Relaxed structures from a DFT study of an O vacancy near the interface of amorphous Al2O3 on amorphous SiO2

They can include metastable forms and reference structures, such as a clean host or a free molecule. Learned potentials proposed many of the starting structures, and made any amorphous part.

A periodic cell (Al52O147Si35, charge +2), relaxed in r2SCAN:
234
Lattice="11 0 0 0 11 0 0 0 24.3453" pbc="T T T"
Al 5.351 0.994 0.163
Al 2.473 2.88 0.172
O 2.902 6.304 0.25
Al 2.522 8.219 0.161
O 1.021 1.873 0.307
Si 7.089 7.375 0.31
Si 8.864 5.093 0.443
O 4.266 8.672 0.434
O 4.047 2.134 0.532
Al 5.938 4.773 0.622
O 2.399 10.197 0.608
Al 0.923 0.147 0.738
Al 10.489 2.721 0.857
O 9.461 1.383 1.142
O 7.605 4.329 1.164
O 6 6.498 1.193
O 7.96 8.238 1.407
Al 9.685 7.742 1.506
O 9.625 5.97 1.613
Al 3.851 9.978 1.677
O 5.141 0.175 1.754
O 2.581 3.661 1.796
O 1.846 7.897 1.764
Al 2.354 6.202 2.018
O 5.393 4.062 2.107
Al 4.119 2.916 2.236
O 10.893 3.462 2.385
O 0.617 10.788 2.455
Al 8.509 1.194 2.565
O 10.486 8.549 2.746
O 7.472 10.79 2.808
Al 1.264 9.113 2.946
Al 7.106 4.069 3.037
Al 10.306 5.069 3.028
O 1.144 5.442 3.015
Al 5.386 6.719 2.973
O 5.684 8.425 3.021
Al 7.295 9.062 2.97
O 7.093 2.23 3.07
O 3.655 6.341 3.232
O 3.048 9.829 3.221
Al 5.92 0.843 3.298
Al 1.462 3.598 3.277
O 4.421 1.946 3.661
O 8.747 4.332 3.683
Al 0.323 0.783 3.904
O 9.621 1.32 3.938
O 1.659 1.901 3.895
O 6.368 5.571 3.944
O 8.33 8.334 4.152
O 10.11 6.244 4.308
Al 10.191 7.964 4.441
O 2.755 3.986 4.461
O 1.007 8.458 4.576
Al 3.876 10.198 4.737
O 5.554 10.774 4.688
Al 3.011 5.672 4.853
Al 3.171 2.264 5.031
O 10.889 3.354 5.333
Al 9.435 2.363 5.371
Al 9.121 5.166 5.367
O 0.249 10.824 5.433
O 3.003 0.467 5.619
O 3.572 8.724 5.667
O 4.426 5.624 5.824
Al 6.226 5.896 5.799
Al 7.874 8.178 5.881
O 7.997 6.349 6.04
Al 1.89 8.247 6.04
O 8.393 3.614 6.051
O 7.977 10.014 6.137
O 2.005 6.509 6.186
O 6.099 7.677 6.223
O 9.836 8.315 6.221
Al 6.504 10.998 6.244
Al 9.693 10.415 6.45
Al 1.588 0.095 6.588
O 6.574 1.646 6.569
O 9.543 1.228 6.7
O 3.565 2.893 6.707
O 10.306 5.461 6.723
Al 0.02 3.916 6.987
Al 4.728 8.469 6.965
O 6.126 4.553 7.055
Al 7.14 3.127 7.159
Al 4.361 4.498 7.289
O 5.591 9.966 7.267
O 1.68 9.476 7.372
Al 9.829 6.877 7.645
O 1.276 1.423 7.682
O 1.589 4.19 7.657
Al 1.867 5.892 7.95
Al 2.535 2.756 8.249
O 10.116 10.479 8.187
Al 10.525 1.304 8.328
O 10.159 3.102 8.344
O 3.603 5.864 8.335
O 0.467 6.958 8.461
O 8.752 8.107 8.509
O 3.993 8.759 8.577
O 8.731 5.68 8.761
O 7.397 3.256 8.959
O 4.27 3.597 8.991
Al 2.423 9.4 9.032
Al 5.709 9.627 9.017
Al 8.929 9.7 9.23
Al 9.014 4.026 9.334
O 7.325 10.404 9.322
Al 7.737 6.981 9.398
O 6.223 7.921 9.603
O 5.064 0.163 9.698
Al 5.866 3.65 9.82
O 1.924 2.722 9.931
O 2.428 10.884 9.966
Al 3.761 5.322 10.12
O 1.769 5.457 10.082
O 10.835 1.038 10.175
Al 0.685 6.891 10.237
O 1.897 8.217 10.306
O 5.652 5.293 10.38
Al 6.677 0.678 10.502
Al 1.573 1.245 10.823
O 9.515 9.873 10.839
O 8.298 1.247 10.927
O 9.812 4.146 10.886
O 5.92 2.434 11.113
O 7.786 6.757 11.135
O 4.016 6.86 11.11
Al 4.034 10.868 11.089
Si 9.649 0.421 11.199
Al 1.506 3.969 11.231
Al 5.867 6.985 11.199
O 10.328 7.275 11.173
Si 2.968 8.003 11.589
O 3.308 4.173 11.671
O 3.736 9.34 11.822
O 5.814 10.961 11.933
O 3.082 0.993 12.072
Si 9.063 7.092 12.132
O 0.943 2.393 12.198
O 7.603 4.015 12.226
Si 9.187 4.308 12.376
O 0.899 5.029 12.519
Si 6.435 3.009 12.596
O 10.188 0.633 12.712
O 6.017 7.832 12.736
O 2.044 7.431 12.763
O 9.275 5.772 13.038
O 8.602 8.271 13.136
Si 10.777 2.025 13.302
O 5.305 3.922 13.319
Si 3.695 4.049 13.266
O 9.741 3.228 13.418
Si 6.107 0.294 13.487
O 6.854 1.746 13.523
Si 1.644 6.033 13.5
Si 3.257 1.124 13.698
Si 7.092 8.475 13.73
O 3.124 2.709 14.008
O 3.03 5.319 14.041
O 6.935 10.071 14.096
O 4.668 0.518 14.192
O 2.151 0.227 14.458
O 0.649 6.519 14.671
O 0.136 1.743 14.853
O 6.994 7.772 15.195
Si 1.07 0.656 15.572
Si 10.883 6.614 16.047
O 9.681 5.515 16.185
O 0.304 10.388 16.185
O 10.248 8.059 16.422
O 1.815 1.373 16.801
Si 6.838 7.972 16.764
O 1.003 6.341 17.192
O 7.135 9.531 17.205
O 5.37 7.528 17.259
Si 10.672 9.378 17.26
Si 8.649 5.504 17.42
O 1.835 3.877 17.54
O 7.727 6.8 17.477
O 8.186 1.277 17.61
O 7.976 4.035 17.643
Si 1.917 2.353 18.032
O 3.184 8.533 18.025
Si 7.976 10.669 18.026
Si 1.919 5.384 18.051
O 3.422 5.896 18.15
O 9.459 10.066 18.065
Si 4.212 7.318 18.311
Si 7.929 2.642 18.491
O 0.647 8.944 18.477
O 9.614 5.804 18.739
O 3.307 2.055 18.801
O 0.732 2.092 19.143
Si 2.112 9.08 19.092
O 6.5 2.338 19.216
O 2.424 10.622 19.402
O 7.248 10.81 19.487
O 1.158 5.374 19.584
O 9.021 2.902 19.733
Si 10.613 5.422 19.843
Si 3.273 0.884 19.92
O 4.66 7.331 19.884
Si 6.288 0.974 20.094
O 4.772 0.449 20.197
O 2.261 8.152 20.428
Si 0.776 1.649 20.705
O 10.938 0.291 20.99
Si 3.613 7.538 21.115
O 2.334 1.463 21.152
Si 9.492 3.355 21.231
O 9.906 4.968 21.176
O 6.636 1.299 21.608
O 10.943 2.726 21.581
O 3.318 6.185 21.943
O 10.087 9.077 21.931
O 4.257 8.605 22.142
Si 10.108 10.688 22.215
O 8.372 3.057 22.328
O 8.814 0.481 22.666
Si 7.666 1.645 22.769
O 1.551 8.258 23.073
Si 0.048 8.713 23.205
O 2.448 4.052 23.28
Si 3.415 5.329 23.319
Si 5.082 9.134 23.401
O 5.17 10.706 23.39
O 6.495 8.338 23.531
O 4.944 4.864 23.593
O 0.035 10.418 23.638
O 8.033 6.237 23.935
O 6.855 1.783 24.139
O 9.925 4.069 24.211
O 10.275 7.896 24.281

A periodic cell (Al52O147Si35, charge +1, net moment 1 μB), relaxed in r2SCAN:
234
Lattice="11 0 0 0 11 0 0 0 24.3453" pbc="T T T"
Al 5.372 0.995 0.144
Al 2.524 8.225 0.146
Al 2.48 2.866 0.15
O 2.913 6.311 0.247
O 1.027 1.867 0.307
Si 7.099 7.371 0.317
Si 8.878 5.092 0.437
O 4.265 8.69 0.449
O 4.06 2.127 0.51
Al 5.954 4.768 0.608
O 2.381 10.213 0.597
Al 0.887 0.14 0.718
Al 10.503 2.718 0.853
O 9.49 1.367 1.151
O 7.619 4.321 1.159
O 6.01 6.492 1.199
O 7.971 8.233 1.416
Al 9.695 7.734 1.503
O 9.614 5.968 1.629
O 5.142 0.184 1.748
Al 3.826 10.015 1.651
O 2.592 3.632 1.789
O 1.855 7.908 1.758
Al 2.362 6.216 2.003
O 5.406 4.052 2.094
Al 4.137 2.899 2.209
O 10.898 3.446 2.398
O 0.612 10.785 2.453
Al 8.515 1.184 2.558
O 10.493 8.539 2.748
O 7.476 10.78 2.809
Al 1.266 9.117 2.938
Al 7.115 4.061 3.023
Al 10.314 5.06 3.023
O 1.153 5.438 2.988
Al 5.393 6.706 2.97
Al 7.309 9.05 2.972
O 7.101 2.221 3.066
O 5.709 8.402 3.061
O 3.658 6.338 3.229
O 3.053 9.838 3.211
Al 5.925 0.837 3.289
Al 1.48 3.592 3.253
O 4.424 1.948 3.654
O 8.752 4.326 3.686
Al 0.32 0.783 3.897
O 9.615 1.311 3.943
O 1.659 1.899 3.901
O 6.368 5.552 3.944
O 8.349 8.329 4.158
O 10.133 6.229 4.316
Al 10.201 7.952 4.44
O 2.745 3.987 4.463
O 1.016 8.46 4.573
Al 3.881 10.195 4.726
O 5.558 10.776 4.686
Al 3.01 5.672 4.846
Al 3.171 2.264 5.021
O 10.88 3.344 5.345
Al 9.43 2.354 5.374
Al 9.129 5.152 5.364
O 0.249 10.823 5.431
O 3.009 0.463 5.615
O 3.578 8.721 5.662
O 4.424 5.625 5.821
Al 6.229 5.888 5.792
Al 7.88 8.168 5.88
O 8.001 6.339 6.029
Al 1.895 8.246 6.037
O 8.386 3.606 6.051
O 7.979 10.005 6.138
O 2.004 6.508 6.188
O 6.106 7.666 6.235
O 9.843 8.305 6.224
Al 6.506 10.991 6.24
Al 9.696 10.408 6.448
Al 1.591 0.095 6.58
O 6.571 1.637 6.576
O 9.537 1.22 6.704
O 3.564 2.889 6.701
O 10.303 5.453 6.732
Al 0.019 3.909 6.992
Al 4.731 8.463 6.962
O 6.121 4.548 7.051
Al 7.134 3.122 7.157
Al 4.356 4.497 7.283
O 5.592 9.961 7.264
O 1.682 9.477 7.367
Al 9.827 6.875 7.645
O 1.275 1.42 7.678
O 1.59 4.186 7.656
Al 1.863 5.889 7.957
Al 2.536 2.752 8.247
O 10.116 10.471 8.187
Al 10.523 1.298 8.327
O 10.155 3.096 8.344
O 3.603 5.863 8.331
O 0.46 6.957 8.464
O 8.742 8.105 8.505
O 3.988 8.759 8.571
O 8.719 5.678 8.755
O 7.391 3.253 8.955
O 4.266 3.592 8.983
Al 2.42 9.4 9.03
Al 5.702 9.628 9.015
Al 8.922 9.698 9.228
Al 9.007 4.025 9.328
O 7.318 10.405 9.321
Al 7.727 6.98 9.395
O 6.215 7.923 9.599
O 5.055 0.162 9.694
Al 5.859 3.652 9.816
O 1.919 2.718 9.927
O 2.421 10.885 9.962
Al 3.755 5.324 10.12
O 1.767 5.456 10.065
O 10.829 1.036 10.172
Al 0.679 6.888 10.242
O 1.893 8.215 10.299
O 5.645 5.296 10.37
Al 6.668 0.68 10.502
Al 1.567 1.245 10.829
O 9.509 9.874 10.835
O 8.291 1.246 10.926
O 9.804 4.145 10.876
O 5.906 2.437 11.106
O 7.775 6.757 11.129
O 4.01 6.86 11.109
Al 4.029 10.871 11.092
Si 9.643 0.422 11.199
Al 1.498 3.969 11.226
Al 5.862 6.99 11.201
O 10.313 7.275 11.161
Si 2.958 8.001 11.589
O 3.298 4.177 11.661
O 3.73 9.337 11.812
O 5.799 10.971 11.93
O 3.065 0.985 12.075
Si 9.053 7.092 12.13
O 0.935 2.398 12.194
O 7.593 4.013 12.203
Si 9.177 4.305 12.367
O 0.882 5.042 12.49
Si 6.419 3.02 12.59
O 10.19 0.631 12.707
O 6.014 7.844 12.731
O 2.024 7.432 12.751
O 9.259 5.767 13.026
O 8.595 8.276 13.124
Si 10.773 2.024 13.308
O 5.293 3.948 13.302
Si 3.68 4.063 13.262
O 9.725 3.219 13.401
Si 6.096 0.301 13.487
O 6.833 1.759 13.517
Si 1.603 6.041 13.502
Si 3.243 1.127 13.706
Si 7.089 8.482 13.736
O 3.124 2.715 13.994
O 2.997 5.325 14.026
O 6.94 10.085 14.075
O 4.655 0.515 14.187
O 2.136 0.244 14.471
O 0.578 6.526 14.632
O 0.131 1.755 14.853
O 6.989 7.792 15.193
Si 1.074 0.692 15.607
Si 10.906 6.625 16.075
O 0.31 10.438 16.237
O 9.709 5.535 16.256
O 10.284 8.089 16.417
O 1.85 1.454 16.781
Si 6.849 7.982 16.774
O 1.12 6.37 17.101
O 7.144 9.55 17.194
O 5.367 7.581 17.252
Si 10.674 9.394 17.291
Si 8.72 5.561 17.547
O 7.71 6.801 17.468
O 8.162 1.287 17.601
O 1.829 3.917 17.615
O 8.049 4.069 17.766
O 3.166 8.513 18.029
Si 7.969 10.687 18.035
Si 1.914 2.389 18.063
Si 1.935 5.444 18.109
O 3.478 5.885 18.128
O 9.45 10.079 18.081
Si 4.219 7.318 18.305
Si 7.92 2.635 18.53
O 0.647 8.969 18.502
O 3.308 2.083 18.832
O 9.644 6.008 18.81
O 0.735 1.998 19.137
Si 2.115 9.091 19.099
O 6.439 2.337 19.168
O 2.449 10.637 19.353
O 7.23 10.825 19.493
O 1.21 5.601 19.588
Si 10.655 5.092 19.668
O 8.918 2.688 19.846
Si 3.267 0.891 19.925
O 4.667 7.347 19.883
Si 6.27 1 20.09
O 4.762 0.455 20.231
O 2.289 8.225 20.466
Si 0.756 1.603 20.707
O 10.94 0.224 20.983
O 9.889 4.93 21.125
Si 3.617 7.547 21.108
O 2.317 1.425 21.169
Si 9.505 3.351 21.229
O 6.624 1.363 21.601
O 10.927 2.645 21.617
O 3.329 6.191 21.941
O 10.042 9.047 21.945
O 4.271 8.583 22.168
Si 10.078 10.661 22.199
O 8.416 3.063 22.394
O 8.783 0.452 22.65
Si 7.678 1.663 22.754
O 1.546 8.262 23.072
Si 0.033 8.688 23.187
O 2.456 4.057 23.283
Si 3.42 5.334 23.306
Si 5.09 9.133 23.409
O 5.175 10.703 23.388
O 4.948 4.868 23.593
O 6.506 8.347 23.554
O 0.006 10.398 23.637
O 8.036 6.234 23.941
O 6.877 1.772 24.144
O 9.966 4.085 24.239
O 10.292 7.865 24.286

A periodic cell (Al52O147Si35, charge -1, net moment 1 μB), relaxed in r2SCAN:
234
Lattice="11 0 0 0 11 0 0 0 24.3453" pbc="T T T"
Al 5.411 0.979 0.125
Al 2.505 2.842 0.084
O 2.911 6.297 0.179
Si 7.095 7.377 0.223
O 1.021 1.896 0.269
O 4.154 8.715 0.326
O 4.111 2.137 0.439
Si 8.883 5.132 0.403
O 2.317 10.274 0.517
Al 5.995 4.792 0.574
Al 0.777 0.17 0.72
Al 10.523 2.776 0.821
O 7.645 4.312 1.133
Al 9.851 7.743 1.141
O 9.516 1.435 1.15
O 6.04 6.517 1.164
O 8.08 8.284 1.188
O 9.532 6.033 1.619
O 1.829 7.978 1.621
Al 3.774 10.027 1.562
O 5.116 0.168 1.713
O 2.612 3.598 1.723
Al 2.381 6.312 1.897
Al 4.166 2.899 2.144
O 5.42 4.074 2.054
O 10.898 3.499 2.382
Al 8.519 1.229 2.531
O 10.502 8.485 2.541
O 0.599 10.831 2.479
O 7.493 10.807 2.735
Al 7.414 9.064 2.794
Al 1.232 9.153 2.839
O 1.174 5.499 2.866
Al 5.42 6.761 2.909
O 5.807 8.441 2.926
Al 7.116 4.081 2.997
Al 10.31 5.124 2.962
O 7.093 2.239 3.059
O 3.037 9.852 3.141
Al 5.926 0.833 3.24
Al 1.51 3.651 3.158
O 3.669 6.43 3.158
O 4.412 1.962 3.611
O 8.75 4.368 3.667
Al 0.317 0.84 3.907
O 9.6 1.341 3.941
O 1.641 1.975 3.886
O 6.343 5.581 3.911
O 8.386 8.367 4.059
O 10.176 6.237 4.306
Al 10.181 7.968 4.3
O 2.759 4.055 4.389
O 0.955 8.527 4.48
Al 3.846 10.268 4.656
O 5.541 10.805 4.658
Al 3.024 5.74 4.756
Al 3.151 2.329 4.976
Al 9.127 5.168 5.33
Al 9.398 2.359 5.386
O 10.851 3.327 5.4
O 0.249 10.878 5.447
O 2.994 0.527 5.584
O 3.537 8.794 5.6
Al 6.207 5.924 5.746
O 4.389 5.69 5.813
Al 7.868 8.199 5.774
O 8.353 3.629 6.042
O 7.986 6.37 5.974
Al 1.847 8.319 5.953
O 1.965 6.568 6.08
O 6.084 7.72 6.125
O 7.962 10.025 6.089
Al 6.487 0.014 6.212
O 9.823 8.323 6.171
Al 9.685 10.408 6.425
Al 1.598 0.149 6.583
O 6.533 1.652 6.613
O 9.49 1.221 6.716
O 3.502 2.967 6.678
O 10.274 5.473 6.729
Al 4.705 8.501 6.887
Al 10.969 3.922 7.021
O 6.089 4.589 7.026
Al 7.096 3.155 7.15
Al 4.325 4.546 7.266
O 1.667 9.507 7.348
O 5.582 9.978 7.252
Al 9.796 6.911 7.612
O 1.253 1.454 7.703
O 1.529 4.24 7.698
Al 1.828 5.96 7.797
O 10.096 10.473 8.179
Al 10.487 1.302 8.318
Al 2.503 2.807 8.254
O 3.519 5.88 8.339
O 10.111 3.1 8.368
O 0.449 6.955 8.46
O 8.738 8.114 8.525
O 3.979 8.751 8.537
O 8.696 5.696 8.761
O 7.352 3.293 8.961
O 4.238 3.624 8.977
Al 2.403 9.374 9.015
Al 5.675 9.612 8.998
Al 8.901 9.712 9.219
Al 8.975 4.047 9.339
O 7.293 10.407 9.311
Al 7.709 6.996 9.413
O 5.02 0.119 9.727
O 6.199 7.94 9.671
Al 5.818 3.663 9.827
O 1.917 2.731 9.952
O 2.397 10.842 9.999
Al 3.697 5.352 10.137
O 10.806 1.033 10.176
O 1.745 5.456 10.228
Al 0.668 6.875 10.233
O 1.88 8.207 10.338
O 5.601 5.303 10.409
Al 6.64 0.654 10.503
Al 1.555 1.238 10.811
O 9.483 9.868 10.836
O 8.265 1.231 10.94
O 9.791 4.167 10.887
O 5.892 2.417 11.107
Al 3.995 10.815 11.123
Si 9.625 0.415 11.203
O 7.775 6.758 11.157
O 3.988 6.872 11.169
O 10.327 7.256 11.206
Al 1.51 3.964 11.304
Al 5.848 6.983 11.259
O 3.321 4.151 11.702
Si 2.904 7.981 11.661
O 3.66 9.324 11.934
O 5.801 10.916 11.945
O 3.075 0.982 12.091
O 0.926 2.366 12.197
O 7.58 4 12.203
Si 9.054 7.081 12.157
Si 9.162 4.298 12.374
Si 6.433 2.974 12.587
O 10.169 0.617 12.718
O 0.916 4.931 12.683
O 1.978 7.379 12.831
O 6.03 7.748 12.853
O 9.258 5.751 13.057
O 8.599 8.249 13.179
Si 10.759 2.014 13.301
O 5.325 3.882 13.345
Si 3.719 4.045 13.29
O 9.689 3.188 13.391
Si 6.102 0.257 13.495
O 6.865 1.705 13.503
Si 1.653 5.979 13.627
Si 3.256 1.128 13.716
Si 7.107 8.425 13.837
O 3.126 2.711 14.021
O 3.108 5.329 14.071
O 6.911 10.036 14.13
O 4.67 0.517 14.2
O 2.156 0.267 14.519
O 0.142 1.798 14.846
O 0.745 6.372 14.897
O 7.095 7.791 15.336
Si 1.089 0.765 15.628
O 0.287 10.528 16.24
Si 0.052 6.603 16.32
O 10.45 8.106 16.456
O 9.855 5.562 16.648
O 1.846 1.556 16.797
Si 6.908 7.942 16.928
O 5.459 7.304 17.307
Si 10.729 9.454 17.299
O 7.082 9.541 17.355
O 1.159 6.398 17.471
O 8.226 1.317 17.692
O 7.893 6.921 17.712
O 3.22 8.31 17.894
O 1.577 3.853 18
Si 8.891 5.674 17.956
O 8.195 4.177 18.066
O 9.453 10.046 18.071
Si 7.992 10.702 18.119
Si 1.846 2.29 18.214
Si 4.251 7.133 18.334
O 3.426 5.719 18.409
Si 1.835 5.367 18.495
O 0.754 9.126 18.49
Si 8.07 2.666 18.673
O 3.292 2.065 18.916
Si 2.264 9.025 18.975
O 0.763 1.574 19.211
O 2.819 10.502 19.202
O 6.585 2.405 19.301
O 9.733 6.147 19.271
O 7.335 10.873 19.603
Si 3.384 0.806 19.936
O 9.139 2.631 19.916
O 4.746 7.349 19.878
O 1.14 5.509 19.968
Si 6.398 1.064 20.212
O 4.896 0.531 20.294
O 2.331 8.123 20.324
Si 10.688 5.969 20.611
Si 0.829 1.359 20.834
Si 3.655 7.539 21.076
O 2.403 1.12 21.208
Si 9.729 3.201 21.331
O 10.92 0.155 21.367
O 9.845 4.799 21.389
O 0.258 2.694 21.52
O 6.731 1.453 21.71
O 3.416 6.184 21.904
O 10.007 8.858 21.918
O 4.224 8.684 22.056
Si 10.979 7.646 22.447
O 8.832 2.63 22.544
Si 10.086 10.358 22.518
O 8.613 0 22.726
O 1.488 8.135 22.841
Si 7.827 1.405 22.881
O 2.514 4.034 23.21
Si 3.457 5.33 23.285
Si 5.045 9.148 23.339
O 5.195 10.714 23.339
O 6.423 8.298 23.458
O 4.99 4.871 23.56
O 7.946 6.169 23.855
O 10.38 7.27 23.921
O 10.784 10.308 23.963
O 6.987 1.638 24.239
O 10.01 4.161 24.23
Al 2.343 8.4 24.314

A periodic cell (Al52O147Si35), relaxed in r2SCAN:
234
Lattice="11 0 0 0 11 0 0 0 24.3453" pbc="T T T"
Al 5.402 0.984 0.119
Al 2.498 2.846 0.089
O 2.913 6.298 0.188
Si 7.085 7.38 0.222
O 1.02 1.896 0.285
O 4.151 8.714 0.346
Si 8.887 5.142 0.398
O 4.1 2.136 0.451
O 2.308 10.275 0.518
Al 6.005 4.798 0.566
Al 0.768 0.169 0.719
Al 10.521 2.782 0.822
O 7.651 4.317 1.135
Al 9.844 7.757 1.129
O 9.51 1.446 1.158
O 6.033 6.521 1.17
O 8.067 8.287 1.191
O 9.529 6.044 1.62
O 1.821 7.976 1.621
Al 3.763 10.039 1.552
O 5.109 0.175 1.716
O 2.611 3.609 1.731
Al 2.378 6.314 1.9
O 5.424 4.077 2.047
Al 4.165 2.909 2.14
O 10.898 3.506 2.385
Al 8.51 1.231 2.528
O 10.494 8.494 2.536
O 0.596 10.835 2.481
O 7.485 10.807 2.738
Al 7.408 9.063 2.795
Al 1.227 9.158 2.828
O 1.177 5.505 2.881
Al 5.415 6.755 2.908
Al 7.119 4.083 2.983
Al 10.308 5.131 2.955
O 5.808 8.432 2.958
O 7.087 2.241 3.064
O 3.036 9.853 3.135
Al 5.92 0.835 3.234
Al 1.506 3.656 3.163
O 3.662 6.433 3.167
O 4.407 1.97 3.607
O 8.748 4.373 3.663
Al 0.309 0.847 3.9
O 9.589 1.336 3.943
O 1.639 1.975 3.886
O 6.339 5.578 3.912
O 8.385 8.37 4.059
O 10.177 6.239 4.305
Al 10.179 7.968 4.289
O 2.748 4.058 4.402
O 0.957 8.525 4.471
Al 3.845 10.262 4.646
O 5.535 10.809 4.653
Al 3.015 5.742 4.762
Al 3.146 2.325 4.969
Al 9.127 5.17 5.324
Al 9.396 2.359 5.384
O 10.852 3.322 5.39
O 0.242 10.872 5.435
O 2.987 0.514 5.576
O 3.537 8.785 5.59
Al 6.208 5.924 5.742
O 4.387 5.701 5.809
Al 7.873 8.201 5.772
Al 1.843 8.32 5.942
O 8.354 3.631 6.033
O 7.99 6.373 5.972
O 1.97 6.578 6.101
O 6.089 7.715 6.147
O 7.96 10.026 6.082
Al 6.486 0.016 6.202
O 9.828 8.33 6.16
Al 9.683 10.407 6.419
Al 1.588 0.141 6.569
O 6.54 1.656 6.588
O 9.49 1.219 6.712
O 3.509 2.954 6.666
O 10.276 5.47 6.724
Al 4.705 8.51 6.874
Al 10.971 3.919 7.009
O 6.086 4.585 7.008
Al 7.098 3.156 7.138
O 5.576 9.985 7.239
Al 4.323 4.543 7.256
O 1.671 9.501 7.334
Al 9.794 6.909 7.602
O 1.258 1.446 7.686
O 1.537 4.231 7.672
Al 1.823 5.946 7.824
Al 2.507 2.802 8.24
O 10.105 10.467 8.167
Al 10.495 1.301 8.313
O 3.525 5.878 8.327
O 10.114 3.098 8.354
O 0.446 6.97 8.446
O 8.728 8.117 8.498
O 3.972 8.742 8.509
O 8.69 5.698 8.748
O 7.352 3.295 8.942
O 4.243 3.615 8.953
Al 2.406 9.379 9.008
Al 5.68 9.611 8.985
Al 8.904 9.712 9.206
Al 8.976 4.046 9.326
O 7.295 10.407 9.291
Al 7.715 7.001 9.409
O 6.197 7.936 9.639
O 5.021 0.113 9.708
Al 5.82 3.665 9.812
O 1.916 2.73 9.931
O 2.403 10.854 9.969
Al 3.699 5.352 10.127
O 10.813 1.029 10.16
O 1.734 5.46 10.175
Al 0.66 6.884 10.226
O 1.879 8.21 10.314
O 5.602 5.309 10.378
Al 6.643 0.655 10.49
Al 1.56 1.243 10.806
O 9.485 9.868 10.82
O 8.272 1.232 10.906
O 9.809 4.174 10.864
O 5.89 2.413 11.08
O 7.764 6.764 11.146
O 3.985 6.873 11.148
Al 4.002 10.827 11.114
Si 9.628 0.415 11.188
Al 5.844 6.987 11.247
O 10.306 7.262 11.178
Al 1.496 3.97 11.278
Si 2.903 7.985 11.642
O 3.313 4.166 11.665
O 3.668 9.325 11.894
O 5.799 10.925 11.928
O 3.059 0.977 12.078
O 7.587 3.997 12.146
Si 9.045 7.086 12.149
O 0.921 2.377 12.178
Si 9.167 4.301 12.349
Si 6.436 2.983 12.559
O 0.909 4.955 12.642
O 10.174 0.619 12.699
O 1.964 7.391 12.801
O 6.022 7.764 12.83
O 9.252 5.751 13.036
O 8.59 8.251 13.168
Si 10.758 2.018 13.289
O 5.327 3.905 13.296
Si 3.719 4.061 13.257
O 9.683 3.189 13.367
Si 6.102 0.269 13.481
O 6.865 1.718 13.476
Si 1.643 5.99 13.607
Si 3.25 1.14 13.707
Si 7.096 8.433 13.828
O 3.131 2.728 13.986
O 3.103 5.345 14.033
O 6.912 10.048 14.107
O 4.668 0.53 14.176
O 2.157 0.289 14.521
O 0.137 1.802 14.831
O 0.734 6.374 14.875
O 7.068 7.803 15.323
Si 1.08 0.774 15.629
O 0.287 10.527 16.229
Si 0.046 6.608 16.305
O 10.442 8.111 16.437
O 9.851 5.565 16.638
O 1.815 1.57 16.805
Si 6.897 7.957 16.92
O 5.45 7.328 17.313
Si 10.721 9.455 17.288
O 7.076 9.556 17.341
O 1.161 6.408 17.447
O 8.216 1.33 17.69
O 7.886 6.93 17.689
Si 8.881 5.683 17.942
O 3.219 8.348 17.917
O 1.581 3.871 17.998
O 8.185 4.186 18.063
O 9.447 10.058 18.055
Si 7.986 10.713 18.11
Si 1.837 2.307 18.221
Si 4.245 7.161 18.344
O 3.42 5.748 18.415
Si 1.831 5.387 18.486
O 0.735 9.117 18.485
Si 8.06 2.677 18.673
O 3.288 2.068 18.907
Si 2.239 9.039 18.993
O 0.756 1.613 19.239
O 6.579 2.412 19.312
O 9.72 6.162 19.259
O 2.759 10.521 19.257
O 7.331 10.878 19.597
Si 3.372 0.826 19.947
O 9.13 2.644 19.917
O 4.737 7.369 19.893
O 1.128 5.53 19.957
Si 6.387 1.061 20.206
O 4.885 0.523 20.279
O 2.309 8.123 20.335
Si 10.674 5.986 20.594
Si 0.832 1.388 20.86
Si 3.635 7.54 21.078
O 2.414 1.185 21.229
Si 9.704 3.224 21.332
O 10.967 0.153 21.401
O 9.836 4.821 21.384
O 0.22 2.697 21.562
O 6.702 1.431 21.717
O 3.404 6.183 21.909
O 9.989 8.874 21.927
O 4.186 8.676 22.084
Si 10.957 7.651 22.437
O 8.771 2.69 22.541
Si 10.091 10.371 22.528
O 8.634 0.049 22.73
Si 7.81 1.431 22.875
O 1.464 8.131 22.857
O 2.504 4.039 23.221
Si 3.451 5.33 23.285
Si 5.029 9.145 23.346
O 5.173 10.71 23.352
O 6.411 8.301 23.463
O 4.982 4.867 23.568
O 7.924 6.163 23.859
O 10.347 7.262 23.91
O 10.761 10.293 23.99
O 6.974 1.651 24.243
O 10.016 4.17 24.235
Al 2.342 8.39 24.311
